Relaxed structures from a DFT study of a free-standing (111) film of 8 cation layers cut from polar orthorhombic (Pca21) Hf0.5Zr0.5O2; polar axis c, Hf and Zr in alternate planes, with 4 H2O taken up on each face per 45 Å² cell

They can include metastable forms, forms that only their symmetry keeps from distorting, and reference structures, such as a clean host or a free molecule. Many lattices were held, and may come from another functional. Learned potentials proposed many of the starting structures, and made any amorphous part.

A film (16 H, 16 Hf, 72 O and 16 Zr atoms), relaxed in r2SCAN+rVV10:
120
Lattice="7.1419 0 0 3.5415 6.3552 0 0 0 42.2" pbc="T T F"
H 3.768 5.041 7.025
H 6.287 2.085 7.429
H 4.807 2.614 7.521
H 2.322 3.361 7.538
O 3.779 4.281 7.617
O 5.385 1.833 7.666
H 7.896 3.554 7.729
O 8.629 2.894 7.805
H 5.746 4.365 7.785
H 8.473 5.905 8.015
O 6.595 4.723 8.086
H 5.29 6.157 8.266
O 1.041 0.191 8.814
O 8.76 5.83 8.932
O 3.621 2.578 9.437
Zr 3.498 4.759 9.725
O 6.919 2.547 9.915
Hf 5.245 1.409 10.028
Zr 1.812 1.797 9.953
Hf 7.143 4.641 10.118
O 3.401 0.292 10.612
O 8.991 3.853 10.678
O 5.171 4.507 10.732
O 6.514 0.06 11.018
O 4.74 2.046 11.897
O 1.582 1.537 11.951
O 7.184 4.593 12.274
Zr 3.467 0.494 12.807
Zr 5.346 3.725 12.904
O 3.36 4.505 12.894
Hf 7.139 0.278 13.019
Hf 8.801 3.414 12.991
O 6.951 2.296 13.586
O 5.384 5.82 13.604
O 5.19 0.096 13.71
O 2.926 2.097 14.038
O 8.239 4.065 14.841
O 5.129 3.52 14.93
O 7.208 0.241 15.214
O 3.369 0.154 15.819
Zr 7.023 2.488 15.763
Hf 5.212 5.408 15.942
Zr 8.913 5.726 15.855
Hf 3.569 2.285 16.028
O 3.351 4.306 16.545
O 5.408 1.449 16.585
O 1.603 2.116 16.685
O 6.467 4.095 17.007
O 4.649 6.073 17.793
O 8.674 5.519 17.893
O 3.623 2.247 18.188
Zr 3.432 4.498 18.731
Zr 1.774 1.373 18.824
O 6.919 2.159 18.798
Hf 5.225 1.048 18.909
Hf 7.12 4.288 18.988
O 6.902 6.311 19.51
O 8.961 3.453 19.55
O 5.152 4.129 19.653
O 10.023 6.098 19.972
O 4.663 1.721 20.759
O 1.541 1.168 20.861
O 7.175 4.25 21.154
Zr 3.444 0.146 21.696
Zr 5.326 3.379 21.788
O 3.33 4.164 21.762
Hf 8.778 3.054 21.875
Hf 3.53 6.291 21.959
O 6.912 1.96 22.478
O 5.372 5.459 22.519
O 8.703 6.131 22.621
O 2.896 1.747 22.936
O 8.223 3.723 23.727
O 5.095 3.179 23.828
O 3.583 6.251 24.121
Zr 6.996 2.148 24.655
O 6.88 6.166 24.742
Zr 8.877 5.381 24.768
Hf 3.545 1.945 24.921
Hf 5.182 5.06 24.85
O 5.383 1.113 25.476
O 3.321 3.959 25.456
O 1.573 1.765 25.578
O 6.464 3.755 25.897
O 4.61 5.716 26.705
O 8.673 5.199 26.809
O 3.603 1.911 27.083
Zr 1.749 1.038 27.705
O 6.89 1.804 27.693
Zr 3.409 4.149 27.657
Hf 5.189 0.725 27.824
Hf 7.102 3.931 27.873
O 6.846 5.957 28.341
O 1.781 3.102 28.401
O 5.145 3.737 28.563
O 9.992 5.77 28.907
O 4.557 1.353 29.683
O 1.566 0.833 29.758
O 7.221 3.991 30.058
Zr 6.912 6.112 30.49
Zr 5.308 3.057 30.712
O 3.234 3.799 30.659
Hf 1.554 2.67 30.834
Hf 3.476 5.978 30.862
O 6.802 1.667 31.185
O 5.297 5.12 31.25
O 8.652 5.829 31.653
O 2.741 1.221 31.941
H 8.541 5.018 32.25
H 3.443 1.665 32.469
O 4.782 2.775 32.744
O 8.395 3.511 32.652
H 4.246 3.507 33.076
O 3.843 6.029 33.127
H 4.801 6.172 33.157
H 7.864 3.089 33.343
H 7.043 0.464 33.592
H 5.843 2.244 33.701
O 6.614 1.886 34.266
H 6.305 1.88 35.175

A film (16 H, 16 Hf, 72 O and 16 Zr atoms), relaxed in r2SCAN+rVV10:
120
Lattice="7.1419 0 0 3.5415 6.3552 0 0 0 41.2" pbc="T T F"
H 3.784 5.054 6.998
H 6.303 2.098 7.401
H 4.823 2.628 7.496
H 2.339 3.375 7.511
O 5.401 1.847 7.641
O 3.795 4.295 7.591
H 7.913 3.566 7.703
O 8.646 2.907 7.778
H 5.763 4.378 7.759
H 8.491 5.918 7.989
O 6.613 4.736 8.06
H 5.307 6.17 8.239
O 1.059 0.204 8.788
O 8.778 5.844 8.906
O 3.638 2.592 9.411
Zr 3.516 4.773 9.7
Zr 1.829 1.81 9.925
O 6.937 2.561 9.89
Hf 5.264 1.423 10.001
Hf 7.161 4.655 10.092
O 3.42 0.306 10.586
O 9.009 3.867 10.651
O 5.19 4.521 10.706
O 6.533 0.075 10.991
O 1.602 1.552 11.925
O 4.759 2.061 11.87
O 7.203 4.608 12.249
Zr 3.488 0.509 12.782
Zr 5.365 3.741 12.878
O 3.38 4.521 12.867
Hf 7.159 0.294 12.993
Hf 8.822 3.43 12.965
O 6.972 2.312 13.561
O 5.405 5.836 13.578
O 5.211 0.111 13.685
O 2.948 2.113 14.013
O 8.262 4.082 14.816
O 5.152 3.536 14.905
O 7.23 0.257 15.188
Zr 7.047 2.505 15.739
O 3.392 0.171 15.793
Zr 8.936 5.742 15.831
Hf 5.234 5.425 15.916
Hf 3.592 2.301 16.003
O 3.375 4.322 16.52
O 5.431 1.465 16.561
O 1.626 2.132 16.661
O 6.49 4.112 16.983
O 4.673 6.09 17.768
O 8.699 5.535 17.868
O 3.648 2.264 18.164
Zr 3.458 4.515 18.707
Zr 1.799 1.39 18.8
O 6.944 2.175 18.774
Hf 5.25 1.064 18.884
Hf 7.146 4.305 18.964
O 8.987 3.469 19.527
O 6.927 6.327 19.485
O 5.178 4.145 19.629
O 10.048 6.114 19.949
O 4.688 1.737 20.735
O 1.567 1.183 20.837
O 7.202 4.268 21.129
Zr 3.47 0.162 21.672
O 3.356 4.179 21.741
Zr 5.354 3.395 21.762
Hf 8.803 3.07 21.853
Hf 3.556 6.306 21.936
O 6.938 1.976 22.452
O 5.399 5.474 22.497
O 8.729 6.148 22.598
O 2.919 1.761 22.913
O 8.241 3.741 23.702
O 5.122 3.19 23.802
O 3.611 6.27 24.097
Zr 7.019 2.165 24.633
Zr 8.903 5.398 24.744
O 6.904 6.182 24.723
Hf 5.208 5.072 24.82
Hf 3.574 1.958 24.897
O 3.345 3.975 25.419
O 5.41 1.124 25.455
O 1.599 1.791 25.557
O 6.479 3.768 25.878
O 4.623 5.735 26.672
O 8.699 5.2 26.787
O 3.63 1.932 27.055
Zr 3.431 4.167 27.617
Zr 1.781 1.047 27.668
O 6.918 1.817 27.674
Hf 5.216 0.734 27.819
Hf 7.122 3.941 27.859
O 6.871 5.971 28.299
O 1.814 3.11 28.424
O 5.156 3.762 28.533
O 10.001 5.765 28.901
O 1.594 0.817 29.711
O 4.548 1.38 29.651
O 7.231 4.028 30.027
Zr 6.913 6.131 30.461
Hf 1.567 2.673 30.742
Zr 5.313 3.079 30.707
O 3.249 3.816 30.743
Hf 3.503 5.993 30.872
O 6.842 1.69 31.051
O 5.317 5.129 31.263
O 8.653 5.856 31.62
O 2.72 1.26 31.899
H 8.501 5.034 32.182
H 3.446 1.692 32.412
O 8.295 3.512 32.612
O 4.927 2.543 32.691
H 5.488 1.809 32.975
H 7.495 3.238 33.072
O 3.745 6.319 33.103
H 1.121 0.243 33.237
H 3.611 5.435 33.627
H 3.996 3.489 33.787
H 2.487 3.804 33.775
O 3.326 4.081 34.202

A film (16 H, 16 Hf, 72 O and 16 Zr atoms), relaxed in r2SCAN+rVV10:
120
Lattice="7.1419 0 0 3.5415 6.3552 0 0 0 42.2" pbc="T T F"
H 3.435 5.073 6.984
H 4.677 2.289 7.542
H 2.341 3.312 7.597
O 3.535 4.362 7.622
H 7.908 3.273 7.653
O 5.578 2.031 7.795
O 1.553 2.716 7.81
H 5.894 4.994 7.771
H 6 2.946 7.889
H 0.733 0.581 8.011
H 8.498 5.86 8.033
O 6.591 4.434 8.131
O 1.077 0.199 8.827
O 8.739 5.887 8.964
O 3.656 2.606 9.459
Zr 3.506 4.78 9.729
Zr 1.864 1.804 10.008
O 6.97 2.56 10.041
Hf 5.286 1.448 10.069
Hf 7.16 4.658 10.159
O 3.415 0.315 10.651
O 9.021 3.867 10.688
O 5.181 4.563 10.759
O 6.508 0.062 11.063
O 4.74 2.081 11.934
O 1.61 1.552 12.004
O 7.21 4.615 12.307
Zr 3.489 0.515 12.851
Zr 5.365 3.75 12.942
O 3.376 4.524 12.944
Hf 8.821 3.431 13.038
Hf 7.157 0.294 13.055
O 6.968 2.316 13.622
O 5.407 5.837 13.644
O 5.21 0.123 13.756
O 2.943 2.115 14.088
O 8.257 4.086 14.882
O 5.152 3.538 14.969
O 7.231 0.261 15.253
Zr 7.045 2.506 15.803
O 3.391 0.172 15.865
Zr 8.936 5.746 15.899
Hf 5.233 5.426 15.983
Hf 3.59 2.303 16.073
O 5.431 1.467 16.629
O 3.373 4.325 16.585
O 1.623 2.137 16.73
O 6.486 4.111 17.05
O 4.67 6.091 17.835
O 8.697 5.537 17.936
O 3.646 2.266 18.233
O 6.941 2.177 18.845
Zr 3.455 4.516 18.775
Zr 1.796 1.391 18.868
Hf 5.247 1.066 18.953
Hf 7.142 4.306 19.031
O 8.984 3.471 19.594
O 6.924 6.328 19.553
O 5.174 4.147 19.697
O 10.045 6.115 20.017
O 4.685 1.738 20.804
O 1.564 1.184 20.905
O 7.198 4.268 21.197
Zr 3.466 0.163 21.741
Zr 5.349 3.396 21.832
O 3.352 4.18 21.808
Hf 8.8 3.071 21.918
Hf 3.552 6.307 22.003
O 6.934 1.976 22.52
O 5.395 5.476 22.563
O 8.725 6.148 22.665
O 2.917 1.763 22.981
O 8.243 3.739 23.771
O 5.116 3.194 23.871
O 3.606 6.267 24.165
Zr 7.017 2.163 24.698
Zr 8.899 5.397 24.811
O 6.902 6.181 24.787
Hf 5.203 5.075 24.894
Hf 3.566 1.96 24.964
O 5.404 1.128 25.519
O 3.342 3.974 25.498
O 1.594 1.781 25.622
O 6.483 3.769 25.941
O 4.63 5.731 26.748
O 8.693 5.213 26.851
O 3.624 1.926 27.126
Zr 1.77 1.053 27.747
O 6.91 1.818 27.736
Zr 3.43 4.164 27.7
Hf 5.21 0.739 27.867
Hf 7.122 3.944 27.915
O 1.801 3.116 28.444
O 6.866 5.971 28.383
O 5.164 3.75 28.606
O 10.01 5.783 28.95
O 4.576 1.366 29.725
O 1.585 0.846 29.8
O 7.24 4.003 30.1
Zr 6.929 6.124 30.53
O 3.252 3.812 30.703
Zr 5.327 3.069 30.754
Hf 1.573 2.682 30.876
Hf 3.494 5.99 30.906
O 6.821 1.679 31.229
O 5.315 5.133 31.292
O 8.669 5.841 31.694
O 2.759 1.232 31.982
H 8.557 5.03 32.292
H 3.461 1.676 32.511
O 8.413 3.523 32.695
O 4.8 2.787 32.786
H 4.262 3.517 33.118
O 3.858 6.038 33.17
H 4.816 6.179 33.201
H 7.881 3.1 33.384
H 7.058 0.474 33.635
H 5.86 2.254 33.742
O 6.631 1.895 34.308
H 6.323 1.889 35.216
